Relaxed structures from a DFT study of interstitial H at the Σ3 (111)[1-10] symmetric tilt grain boundary in CsCl-type IrAl

They can include metastable forms and reference structures, such as a clean host or a free molecule. Learned potentials proposed many of the starting structures, and made any amorphous part.

A periodic cell (Al64HIr64), relaxed in r2SCAN with the first 20 atoms held:
129
Lattice="8.4672 0 0 4.2336 7.3328 0 0 0 28.9184" pbc="T T T"
Al 3.175 0.611 0
Al 7.409 0.611 0
Al 5.292 4.277 0
Al 9.526 4.277 0
Ir 3.175 3.055 1.289
Ir 7.409 3.055 1.289
Ir 5.292 6.722 1.289
Ir 9.526 6.722 1.289
Al 1.058 1.833 1.959
Al 5.292 1.833 1.959
Al 3.175 5.5 1.959
Al 7.409 5.5 1.959
Al 1.058 1.833 26.959
Al 5.292 1.833 26.959
Al 3.175 5.5 26.959
Al 7.409 5.5 26.959
Ir 3.175 3.055 27.63
Ir 7.409 3.055 27.63
Ir 5.292 6.722 27.63
Ir 9.526 6.722 27.63
Ir 3.176 0.611 2.965
Ir 7.409 0.611 2.966
Ir 5.292 4.277 2.965
Ir 9.526 4.278 2.965
Al 3.176 3.056 3.781
Al 7.41 3.056 3.781
Al 5.293 6.722 3.781
Al 9.527 6.722 3.782
Ir 1.06 1.833 4.655
Ir 5.294 1.833 4.656
Ir 3.177 5.5 4.656
Ir 7.41 5.5 4.656
Al 3.177 0.611 5.483
Al 7.411 0.611 5.485
Al 5.294 4.278 5.484
Al 9.528 4.278 5.485
Ir 3.178 3.056 6.37
Ir 7.411 3.056 6.37
Ir 5.295 6.722 6.37
Ir 9.528 6.723 6.37
Al 1.061 1.834 7.217
Al 5.296 1.834 7.222
Al 3.178 5.501 7.22
Al 7.413 5.5 7.222
Ir 3.179 0.612 8.071
Ir 7.412 0.612 8.073
Ir 5.296 4.278 8.072
Ir 9.529 4.279 8.073
Al 3.18 3.057 8.958
Al 7.413 3.057 8.958
Al 5.296 6.722 8.958
Al 9.531 6.723 8.961
Ir 1.062 1.836 9.781
Ir 5.298 1.834 9.789
Ir 3.179 5.502 9.784
Ir 7.414 5.5 9.789
Al 3.182 0.612 10.648
Al 7.413 0.612 10.668
Al 5.296 4.28 10.659
Al 9.531 4.279 10.668
Ir 3.179 3.061 11.477
Ir 7.412 3.058 11.48
Ir 5.294 6.724 11.477
Ir 9.537 6.72 11.486
Al 9.517 1.843 12.444
Al 5.302 1.83 12.494
Al 3.178 5.503 12.47
Al 7.421 5.498 12.495
Ir 3.184 0.611 13.119
Ir 5.302 4.277 13.147
Ir 7.424 0.608 13.171
Ir 9.54 4.274 13.171
H 2.185 1.186 14.459
Al 7.405 3.069 14.459
Al 3.238 3.19 14.46
Al 5.216 6.614 14.459
Al 9.492 6.753 14.459
Ir 7.424 0.609 15.748
Ir 9.541 4.275 15.748
Ir 3.184 0.612 15.8
Ir 5.302 4.278 15.771
Al 5.303 1.83 16.424
Al 3.179 5.503 16.448
Al 7.421 5.499 16.424
Al 9.517 1.844 16.475
Ir 3.179 3.062 17.441
Ir 7.413 3.059 17.438
Ir 5.294 6.725 17.442
Ir 9.537 6.721 17.433
Al 3.183 0.613 18.27
Al 7.414 0.613 18.251
Al 5.296 4.281 18.259
Al 9.531 4.28 18.251
Ir 1.062 1.836 19.138
Ir 5.298 1.835 19.13
Ir 3.179 5.502 19.135
Ir 7.415 5.501 19.13
Al 3.18 3.058 19.96
Al 7.413 3.057 19.961
Al 5.296 6.723 19.961
Al 9.531 6.723 19.958
Ir 3.179 0.613 20.848
Ir 7.412 0.613 20.846
Ir 5.296 4.279 20.847
Ir 9.529 4.279 20.846
Al 1.061 1.835 21.701
Al 5.296 1.834 21.697
Al 3.178 5.501 21.699
Al 7.413 5.501 21.697
Ir 3.178 3.056 22.549
Ir 7.411 3.057 22.549
Ir 5.295 6.723 22.549
Ir 9.528 6.723 22.548
Al 3.178 0.612 23.436
Al 7.411 0.612 23.434
Al 5.294 4.278 23.435
Al 9.528 4.279 23.434
Ir 1.06 1.834 24.264
Ir 5.294 1.834 24.263
Ir 3.177 5.5 24.263
Ir 7.41 5.5 24.263
Al 3.177 3.056 25.138
Al 7.41 3.056 25.138
Al 5.293 6.722 25.137
Al 9.527 6.722 25.137
Ir 3.176 0.611 25.954
Ir 7.409 0.611 25.953
Ir 5.292 4.278 25.954
Ir 9.526 4.278 25.953

A periodic cell (Al64HIr64), relaxed in r2SCAN with the first 20 atoms held:
129
Lattice="8.4672 0 0 4.2336 7.3328 0 0 0 28.9184" pbc="T T T"
Al 3.175 0.611 0
Al 7.409 0.611 0
Al 5.292 4.277 0
Al 9.526 4.277 0
Ir 3.175 3.055 1.289
Ir 7.409 3.055 1.289
Ir 5.292 6.722 1.289
Ir 9.526 6.722 1.289
Al 1.058 1.833 1.959
Al 5.292 1.833 1.959
Al 3.175 5.5 1.959
Al 7.409 5.5 1.959
Al 1.058 1.833 26.959
Al 5.292 1.833 26.959
Al 3.175 5.5 26.959
Al 7.409 5.5 26.959
Ir 3.175 3.055 27.63
Ir 7.409 3.055 27.63
Ir 5.292 6.722 27.63
Ir 9.526 6.722 27.63
Ir 3.177 0.607 2.965
Ir 7.411 0.607 2.965
Ir 5.294 4.274 2.964
Ir 9.527 4.274 2.965
Al 3.178 3.05 3.781
Al 7.412 3.05 3.781
Al 5.295 6.716 3.78
Al 9.529 6.716 3.781
Ir 1.063 1.826 4.655
Ir 5.296 1.826 4.655
Ir 3.18 5.493 4.655
Ir 7.413 5.492 4.655
Al 3.181 0.603 5.483
Al 7.415 0.603 5.483
Al 5.298 4.268 5.483
Al 9.532 4.269 5.484
Ir 3.182 3.045 6.369
Ir 7.416 3.045 6.369
Ir 5.299 6.711 6.367
Ir 9.533 6.711 6.369
Al 1.067 1.821 7.221
Al 5.3 1.821 7.219
Al 3.183 5.487 7.22
Al 7.418 5.487 7.218
Ir 3.186 0.598 8.07
Ir 7.418 0.597 8.071
Ir 5.301 4.263 8.07
Ir 9.536 4.263 8.072
Al 5.303 6.706 8.945
Al 3.185 3.04 8.959
Al 7.421 3.04 8.957
Al 9.537 6.705 8.956
Ir 1.071 1.815 9.787
Ir 5.304 1.816 9.784
Ir 3.188 5.483 9.786
Ir 7.42 5.483 9.781
Al 3.19 0.594 10.662
Al 7.422 0.592 10.66
Al 5.305 4.255 10.656
Al 9.539 4.256 10.664
Ir 3.19 3.035 11.482
Ir 7.423 3.038 11.476
Ir 5.312 6.697 11.465
Ir 9.536 6.699 11.476
Al 1.072 1.818 12.496
Al 5.309 1.801 12.478
Al 3.183 5.477 12.486
Al 7.434 5.471 12.473
Ir 7.428 0.589 13.141
Ir 3.191 0.582 13.16
Ir 5.31 4.238 13.15
Ir 9.54 4.258 13.165
Al 5.345 6.636 14.208
Al 7.413 3.034 14.442
Al 3.189 3.054 14.443
Al 9.556 6.757 14.447
Ir 5.289 4.307 15.749
Ir 9.52 4.319 15.741
Ir 3.167 0.649 15.755
Ir 7.384 0.622 15.782
H 0.581 0.207 15.9
Al 5.271 1.863 16.417
Al 7.408 5.523 16.408
Al 11.632 5.497 16.426
Al 9.548 1.945 16.474
Ir 3.18 3.084 17.445
Ir 7.406 3.078 17.435
Ir 9.52 6.744 17.439
Ir 5.314 6.729 17.469
Al 3.184 0.635 18.255
Al 7.397 0.633 18.273
Al 5.294 4.292 18.253
Al 9.519 4.307 18.251
Ir 5.29 1.854 19.132
Ir 9.524 1.853 19.132
Ir 7.403 5.519 19.131
Ir 11.642 5.519 19.131
Al 3.172 3.075 19.965
Al 7.407 3.075 19.959
Al 5.289 6.741 19.981
Al 9.522 6.738 19.96
Ir 3.173 0.628 20.846
Ir 7.406 0.628 20.849
Ir 5.289 4.292 20.848
Ir 9.522 4.294 20.843
Al 5.289 1.848 21.699
Al 9.523 1.849 21.701
Al 7.407 5.513 21.697
Al 11.639 5.513 21.698
Ir 3.172 3.068 22.55
Ir 7.407 3.067 22.549
Ir 9.523 6.734 22.548
Ir 5.29 6.734 22.553
Al 3.174 0.621 23.435
Al 7.406 0.621 23.437
Al 5.29 4.287 23.436
Al 9.523 4.288 23.434
Ir 5.29 1.841 24.263
Ir 9.524 1.841 24.264
Ir 7.407 5.507 24.262
Ir 11.64 5.508 24.263
Al 3.174 3.062 25.138
Al 7.407 3.062 25.138
Al 5.291 6.728 25.14
Al 9.524 6.727 25.138
Ir 3.174 0.615 25.954
Ir 7.407 0.615 25.954
Ir 5.291 4.281 25.954
Ir 9.524 4.281 25.953

A periodic cell (Al64HIr64), relaxed in r2SCAN with the first 20 atoms held:
129
Lattice="8.4672 0 0 4.2336 7.3328 0 0 0 28.9184" pbc="T T T"
Al 3.175 0.611 0
Al 7.409 0.611 0
Al 5.292 4.277 0
Al 9.526 4.277 0
Ir 3.175 3.055 1.289
Ir 7.409 3.055 1.289
Ir 5.292 6.722 1.289
Ir 9.526 6.722 1.289
Al 1.058 1.833 1.959
Al 5.292 1.833 1.959
Al 3.175 5.5 1.959
Al 7.409 5.5 1.959
Al 1.058 1.833 26.959
Al 5.292 1.833 26.959
Al 3.175 5.5 26.959
Al 7.409 5.5 26.959
Ir 3.175 3.055 27.63
Ir 7.409 3.055 27.63
Ir 5.292 6.722 27.63
Ir 9.526 6.722 27.63
Ir 3.176 0.611 2.967
Ir 7.408 0.611 2.967
Ir 5.292 4.278 2.966
Ir 9.526 4.278 2.967
Al 3.177 3.057 3.78
Al 7.409 3.056 3.781
Al 5.293 6.722 3.781
Al 9.527 6.723 3.782
Ir 1.06 1.834 4.652
Ir 5.293 1.834 4.659
Ir 3.176 5.5 4.659
Ir 7.411 5.501 4.657
Al 3.178 0.612 5.486
Al 7.41 0.612 5.485
Al 5.294 4.279 5.483
Al 9.527 4.28 5.485
Ir 3.179 3.058 6.37
Ir 7.411 3.058 6.372
Ir 5.295 6.722 6.371
Ir 9.528 6.724 6.376
Al 1.064 1.837 7.197
Al 5.295 1.833 7.225
Al 3.176 5.502 7.225
Al 7.414 5.503 7.221
Ir 3.178 0.615 8.08
Ir 7.411 0.611 8.074
Ir 5.295 4.28 8.075
Ir 9.529 4.278 8.082
Al 3.191 3.062 8.95
Al 7.398 3.063 8.958
Al 5.291 6.708 8.958
Al 9.534 6.729 8.963
Ir 9.488 1.807 9.741
Ir 5.292 1.838 9.799
Ir 3.178 5.496 9.8
Ir 7.411 5.506 9.788
Al 3.191 0.59 10.677
Al 7.403 0.607 10.688
Al 5.326 4.298 10.668
Al 9.504 4.335 10.67
H 1.726 2.46 11.127
Ir 7.427 3.045 11.481
Ir 3.23 3.08 11.522
Ir 5.292 6.744 11.484
Ir 9.528 6.729 11.493
Al 5.303 1.83 12.519
Al 3.18 5.508 12.515
Al 7.41 5.499 12.507
Al 9.483 1.795 12.835
Ir 3.181 0.611 13.172
Ir 7.379 0.593 13.187
Ir 5.303 4.279 13.16
Ir 9.531 4.279 13.17
Al 3.207 3.074 14.501
Al 7.379 3.09 14.493
Al 5.307 6.672 14.495
Al 9.523 6.715 14.489
Ir 3.177 0.611 15.764
Ir 7.42 0.614 15.767
Ir 5.294 4.276 15.77
Ir 9.528 4.275 15.766
Al 5.297 1.829 16.431
Al 7.414 5.5 16.438
Al 11.643 5.502 16.432
Al 1.063 1.833 16.453
Ir 3.182 3.056 17.441
Ir 7.414 3.056 17.442
Ir 5.297 6.723 17.442
Ir 9.531 6.723 17.44
Al 3.179 0.612 18.257
Al 7.413 0.612 18.259
Al 5.297 4.278 18.259
Al 9.53 4.277 18.257
Ir 1.063 1.834 19.136
Ir 5.296 1.833 19.132
Ir 3.178 5.5 19.132
Ir 7.414 5.501 19.133
Al 3.179 3.056 19.962
Al 7.412 3.056 19.962
Al 5.296 6.722 19.962
Al 9.529 6.722 19.962
Ir 3.178 0.611 20.847
Ir 7.412 0.612 20.847
Ir 5.295 4.278 20.846
Ir 9.528 4.278 20.847
Al 1.061 1.834 21.7
Al 5.295 1.833 21.698
Al 3.177 5.5 21.698
Al 7.412 5.5 21.698
Ir 3.177 3.056 22.549
Ir 7.41 3.056 22.549
Ir 5.294 6.722 22.549
Ir 9.528 6.722 22.549
Al 3.177 0.611 23.434
Al 7.41 0.611 23.435
Al 5.293 4.278 23.435
Al 9.527 4.278 23.434
Ir 1.059 1.833 24.263
Ir 5.293 1.833 24.263
Ir 3.176 5.5 24.263
Ir 7.41 5.5 24.263
Al 3.176 3.055 25.138
Al 7.409 3.055 25.138
Al 5.293 6.722 25.138
Al 9.526 6.722 25.137
Ir 3.175 0.611 25.953
Ir 7.409 0.611 25.953
Ir 5.292 4.277 25.954
Ir 9.525 4.277 25.953

A slab (Al64HIr64), relaxed in r2SCAN with the first 20 atoms held:
129
Lattice="8.4672 0 0 4.2336 7.3328 0 0 0 40.12" pbc="T T F"
Al 5.289 1.839 17.598
Al 9.523 1.839 17.598
Al 7.406 5.506 17.598
Al 11.639 5.506 17.598
Ir 3.172 3.061 18.259
Ir 7.406 3.061 18.259
Ir 5.289 6.728 18.259
Ir 9.523 6.728 18.259
Al 3.172 0.617 19.563
Al 7.406 0.617 19.563
Al 5.289 4.283 19.563
Al 9.523 4.283 19.563
Ir 3.172 3.061 20.841
Ir 7.406 3.061 20.841
Ir 5.289 6.728 20.841
Ir 9.523 6.728 20.841
Al 5.289 1.839 21.519
Al 9.523 1.839 21.519
Al 7.406 5.506 21.519
Al 11.639 5.506 21.519
Ir 3.172 0.619 6.494
Ir 7.406 0.619 6.494
Ir 5.289 4.285 6.494
Ir 9.523 4.285 6.494
Al 5.289 1.839 7.07
Al 9.523 1.839 7.07
Al 7.406 5.506 7.07
Al 11.639 5.506 7.07
Ir 3.172 3.062 8.055
Ir 7.406 3.061 8.055
Ir 5.289 6.728 8.055
Ir 9.523 6.728 8.055
Al 3.172 0.617 8.882
Al 7.406 0.617 8.882
Al 5.289 4.283 8.882
Al 9.523 4.283 8.882
Ir 5.289 1.839 9.762
Ir 9.523 1.839 9.762
Ir 7.406 5.506 9.762
Ir 11.639 5.506 9.762
Al 3.172 3.061 10.567
Al 7.406 3.061 10.567
Al 5.289 6.727 10.567
Al 9.523 6.727 10.567
Ir 3.172 0.617 11.479
Ir 7.406 0.617 11.479
Ir 5.289 4.283 11.479
Ir 9.523 4.283 11.479
Al 5.289 1.839 12.321
Al 9.523 1.839 12.321
Al 7.406 5.505 12.321
Al 11.639 5.505 12.321
Ir 3.172 3.061 13.176
Ir 7.406 3.061 13.176
Ir 5.289 6.727 13.176
Ir 9.523 6.727 13.176
Al 3.172 0.617 14.061
Al 7.406 0.617 14.061
Al 5.289 4.283 14.061
Al 9.523 4.283 14.061
Ir 5.289 1.839 14.89
Ir 9.523 1.839 14.89
Ir 7.406 5.505 14.89
Ir 11.639 5.506 14.89
Al 3.172 3.061 15.764
Al 7.406 3.061 15.764
Al 5.289 6.727 15.764
Al 9.523 6.727 15.764
Ir 3.172 0.618 16.582
Ir 7.406 0.618 16.582
Ir 5.289 4.284 16.582
Ir 9.523 4.284 16.582
Ir 3.172 0.617 22.522
Ir 7.406 0.617 22.522
Ir 5.289 4.284 22.522
Ir 9.522 4.284 22.522
Al 3.172 3.06 23.338
Al 7.406 3.06 23.338
Al 5.289 6.726 23.339
Al 9.523 6.726 23.339
Ir 5.29 1.839 24.215
Ir 9.522 1.839 24.215
Ir 7.406 5.504 24.216
Ir 11.639 5.505 24.215
Al 3.172 0.616 25.046
Al 7.406 0.615 25.048
Al 5.288 4.282 25.048
Al 9.523 4.282 25.048
Ir 3.172 3.06 25.927
Ir 7.405 3.06 25.929
Ir 5.288 6.725 25.927
Ir 9.523 6.725 25.927
Al 5.289 1.836 26.789
Al 9.522 1.836 26.789
Al 7.405 5.503 26.791
Al 11.639 5.503 26.791
Ir 3.172 0.613 27.63
Ir 7.405 0.611 27.639
Ir 5.285 4.28 27.638
Ir 9.525 4.281 27.638
Al 3.172 3.056 28.51
Al 7.405 3.057 28.509
Al 5.29 6.724 28.511
Al 9.52 6.724 28.511
Ir 5.289 1.832 29.349
Ir 9.522 1.832 29.348
Ir 7.405 5.498 29.347
Ir 11.639 5.503 29.366
Al 3.172 0.617 30.242
Al 7.406 0.613 30.265
Al 5.293 4.277 30.261
Al 9.517 4.276 30.26
Ir 3.171 3.039 31.03
Ir 7.405 3.054 31.021
Ir 5.316 6.731 31.034
Ir 9.495 6.731 31.034
Al 5.29 1.83 32.137
Al 9.52 1.83 32.14
Al 11.639 5.502 32.109
Al 7.405 5.494 32.184
Ir 3.17 0.603 32.843
Ir 7.405 0.604 32.757
Ir 5.285 4.269 32.753
Ir 9.525 4.269 32.752
Al 7.405 3.043 33.614
Al 3.172 3.144 33.61
Al 5.228 6.672 33.615
Al 9.584 6.671 33.614
H 3.187 1.141 34.399

A slab (Al64HIr64), relaxed in r2SCAN with the first 20 atoms held:
129
Lattice="8.4672 0 0 4.2336 7.3328 0 0 0 40.12" pbc="T T F"
Al 5.289 1.839 17.598
Al 9.523 1.839 17.598
Al 7.406 5.506 17.598
Al 11.639 5.506 17.598
Ir 3.172 3.061 18.259
Ir 7.406 3.061 18.259
Ir 5.289 6.728 18.259
Ir 9.523 6.728 18.259
Al 3.172 0.617 19.563
Al 7.406 0.617 19.563
Al 5.289 4.283 19.563
Al 9.523 4.283 19.563
Ir 3.172 3.061 20.841
Ir 7.406 3.061 20.841
Ir 5.289 6.728 20.841
Ir 9.523 6.728 20.841
Al 5.289 1.839 21.519
Al 9.523 1.839 21.519
Al 7.406 5.506 21.519
Al 11.639 5.506 21.519
Ir 3.172 0.619 6.493
Ir 7.406 0.619 6.493
Ir 5.289 4.285 6.493
Ir 9.523 4.285 6.493
Al 5.289 1.84 7.069
Al 9.523 1.84 7.069
Al 7.406 5.506 7.069
Al 11.639 5.506 7.069
Ir 3.172 3.062 8.054
Ir 7.406 3.062 8.054
Ir 5.289 6.728 8.054
Ir 9.523 6.728 8.054
Al 3.172 0.617 8.881
Al 7.406 0.617 8.881
Al 5.289 4.284 8.881
Al 9.523 4.284 8.881
Ir 5.289 1.84 9.761
Ir 9.523 1.84 9.761
Ir 7.406 5.506 9.761
Ir 11.639 5.506 9.761
Al 3.172 3.061 10.567
Al 7.406 3.061 10.567
Al 5.289 6.727 10.567
Al 9.523 6.727 10.567
Ir 3.172 0.617 11.479
Ir 7.406 0.617 11.479
Ir 5.289 4.283 11.479
Ir 9.523 4.283 11.479
Al 5.289 1.839 12.321
Al 9.523 1.839 12.321
Al 7.406 5.505 12.321
Al 11.639 5.505 12.321
Ir 3.172 3.061 13.176
Ir 7.406 3.061 13.176
Ir 5.289 6.728 13.176
Ir 9.523 6.728 13.176
Al 3.172 0.617 14.061
Al 7.406 0.617 14.061
Al 5.289 4.283 14.061
Al 9.523 4.283 14.061
Ir 5.289 1.839 14.89
Ir 9.523 1.839 14.89
Ir 7.406 5.506 14.891
Ir 11.639 5.506 14.89
Al 3.172 3.061 15.764
Al 7.406 3.061 15.764
Al 5.289 6.728 15.764
Al 9.523 6.728 15.764
Ir 3.172 0.618 16.582
Ir 7.406 0.618 16.582
Ir 5.289 4.284 16.582
Ir 9.523 4.284 16.582
Ir 3.172 0.617 22.522
Ir 7.406 0.617 22.522
Ir 5.289 4.283 22.522
Ir 9.523 4.283 22.522
Al 3.172 3.06 23.339
Al 7.406 3.059 23.338
Al 5.289 6.726 23.339
Al 9.523 6.726 23.339
Ir 5.29 1.838 24.216
Ir 9.522 1.838 24.215
Ir 7.406 5.503 24.215
Ir 11.639 5.504 24.215
Al 3.172 0.614 25.045
Al 7.406 0.614 25.048
Al 5.288 4.281 25.048
Al 9.523 4.281 25.048
Ir 3.172 3.058 25.927
Ir 7.405 3.057 25.929
Ir 5.288 6.724 25.927
Ir 9.523 6.724 25.927
Al 5.289 1.835 26.791
Al 9.523 1.835 26.789
Al 7.406 5.501 26.789
Al 11.639 5.501 26.79
Ir 3.172 0.611 27.63
Ir 7.406 0.608 27.638
Ir 5.286 4.28 27.638
Ir 9.525 4.279 27.638
Al 3.173 3.053 28.511
Al 7.406 3.055 28.509
Al 5.29 6.722 28.51
Al 9.521 6.723 28.511
Ir 5.29 1.832 29.346
Ir 9.523 1.832 29.348
Ir 7.407 5.498 29.348
Ir 11.637 5.496 29.366
Al 3.168 0.606 30.241
Al 7.405 0.615 30.26
Al 5.293 4.273 30.261
Al 9.522 4.275 30.265
Ir 3.178 3.023 31.034
Ir 7.407 3.053 31.021
Ir 5.302 6.727 31.03
Ir 9.502 6.738 31.033
Al 9.526 1.838 32.141
Al 7.411 5.502 32.136
Al 11.639 5.499 32.108
Al 5.296 1.838 32.182
Ir 3.18 0.618 32.843
Ir 7.416 0.612 32.752
Ir 5.295 4.286 32.753
Ir 9.53 4.282 32.757
Al 3.183 3.126 33.616
Al 7.412 3.054 33.614
Al 5.209 6.673 33.611
Al 9.596 6.689 33.614
H 2.734 0.309 34.398

A slab (Al64HIr64), relaxed in r2SCAN with the first 20 atoms held:
129
Lattice="8.4672 0 0 4.2336 7.3328 0 0 0 40.12" pbc="T T F"
Al 5.289 1.839 17.598
Al 9.523 1.839 17.598
Al 7.406 5.506 17.598
Al 11.639 5.506 17.598
Ir 3.172 3.061 18.259
Ir 7.406 3.061 18.259
Ir 5.289 6.728 18.259
Ir 9.523 6.728 18.259
Al 3.172 0.617 19.563
Al 7.406 0.617 19.563
Al 5.289 4.283 19.563
Al 9.523 4.283 19.563
Ir 3.172 3.061 20.841
Ir 7.406 3.061 20.841
Ir 5.289 6.728 20.841
Ir 9.523 6.728 20.841
Al 5.289 1.839 21.519
Al 9.523 1.839 21.519
Al 7.406 5.506 21.519
Al 11.639 5.506 21.519
H 2.099 1.245 5.41
Ir 3.18 0.614 6.459
Ir 7.387 0.63 6.494
Ir 5.269 4.298 6.5
Ir 9.505 4.292 6.494
Al 1.077 1.826 7.024
Al 5.284 1.85 7.079
Al 7.396 5.505 7.079
Al 11.618 5.519 7.067
Ir 7.414 3.056 8.049
Ir 3.166 3.073 8.055
Ir 5.276 6.729 8.056
Ir 9.497 6.743 8.054
Al 3.159 0.625 8.88
Al 7.397 0.614 8.883
Al 5.297 4.279 8.883
Al 9.52 4.293 8.883
Ir 5.282 1.844 9.764
Ir 9.521 1.84 9.754
Ir 3.178 5.502 9.765
Ir 7.398 5.509 9.764
Al 3.169 3.062 10.569
Al 7.406 3.061 10.563
Al 5.286 6.73 10.569
Al 9.526 6.725 10.561
Ir 3.172 0.617 11.479
Ir 7.404 0.618 11.478
Ir 5.293 4.281 11.484
Ir 9.521 4.285 11.478
Al 5.29 1.84 12.322
Al 9.523 1.839 12.316
Al 7.405 5.505 12.322
Al 11.641 5.504 12.321
Ir 3.173 3.061 13.176
Ir 7.41 3.059 13.178
Ir 5.29 6.728 13.176
Ir 9.524 6.727 13.174
Al 3.173 0.616 14.06
Al 7.407 0.617 14.061
Al 5.291 4.282 14.06
Al 9.524 4.282 14.061
Ir 5.29 1.838 14.891
Ir 9.525 1.838 14.89
Ir 7.407 5.505 14.891
Ir 11.641 5.505 14.89
Al 3.173 3.061 15.764
Al 7.408 3.06 15.764
Al 5.29 6.727 15.764
Al 9.524 6.727 15.763
Ir 3.174 0.617 16.582
Ir 7.407 0.617 16.582
Ir 5.29 4.284 16.582
Ir 9.524 4.283 16.582
Ir 3.172 0.617 22.522
Ir 7.406 0.617 22.522
Ir 5.29 4.283 22.521
Ir 9.523 4.283 22.521
Al 3.172 3.059 23.339
Al 7.406 3.059 23.339
Al 5.289 6.726 23.339
Al 9.523 6.726 23.339
Ir 5.289 1.838 24.214
Ir 9.523 1.838 24.214
Ir 7.406 5.504 24.214
Ir 11.64 5.504 24.214
Al 3.172 0.615 25.048
Al 7.406 0.615 25.048
Al 5.289 4.281 25.048
Al 9.523 4.281 25.048
Ir 3.172 3.058 25.925
Ir 7.406 3.058 25.925
Ir 5.289 6.725 25.925
Ir 9.523 6.725 25.925
Al 5.289 1.835 26.792
Al 9.523 1.835 26.792
Al 7.406 5.502 26.792
Al 11.64 5.502 26.792
Ir 3.172 0.612 27.633
Ir 7.406 0.612 27.633
Ir 5.289 4.279 27.633
Ir 9.523 4.279 27.633
Al 3.172 3.056 28.51
Al 7.406 3.056 28.51
Al 5.289 6.723 28.51
Al 9.523 6.723 28.51
Ir 5.289 1.833 29.348
Ir 9.523 1.833 29.348
Ir 7.406 5.5 29.348
Ir 11.639 5.5 29.348
Al 3.172 0.612 30.261
Al 7.406 0.612 30.261
Al 5.289 4.278 30.261
Al 9.523 4.278 30.261
Ir 3.172 3.055 31.019
Ir 7.406 3.055 31.019
Ir 5.289 6.722 31.019
Ir 9.523 6.722 31.019
Al 5.289 1.835 32.159
Al 9.523 1.835 32.159
Al 7.406 5.501 32.159
Al 11.639 5.501 32.159
Ir 3.172 0.613 32.749
Ir 7.406 0.613 32.749
Ir 5.289 4.28 32.749
Ir 9.523 4.28 32.749
Al 3.172 3.054 33.625
Al 7.406 3.054 33.625
Al 5.289 6.72 33.625
Al 9.523 6.72 33.625
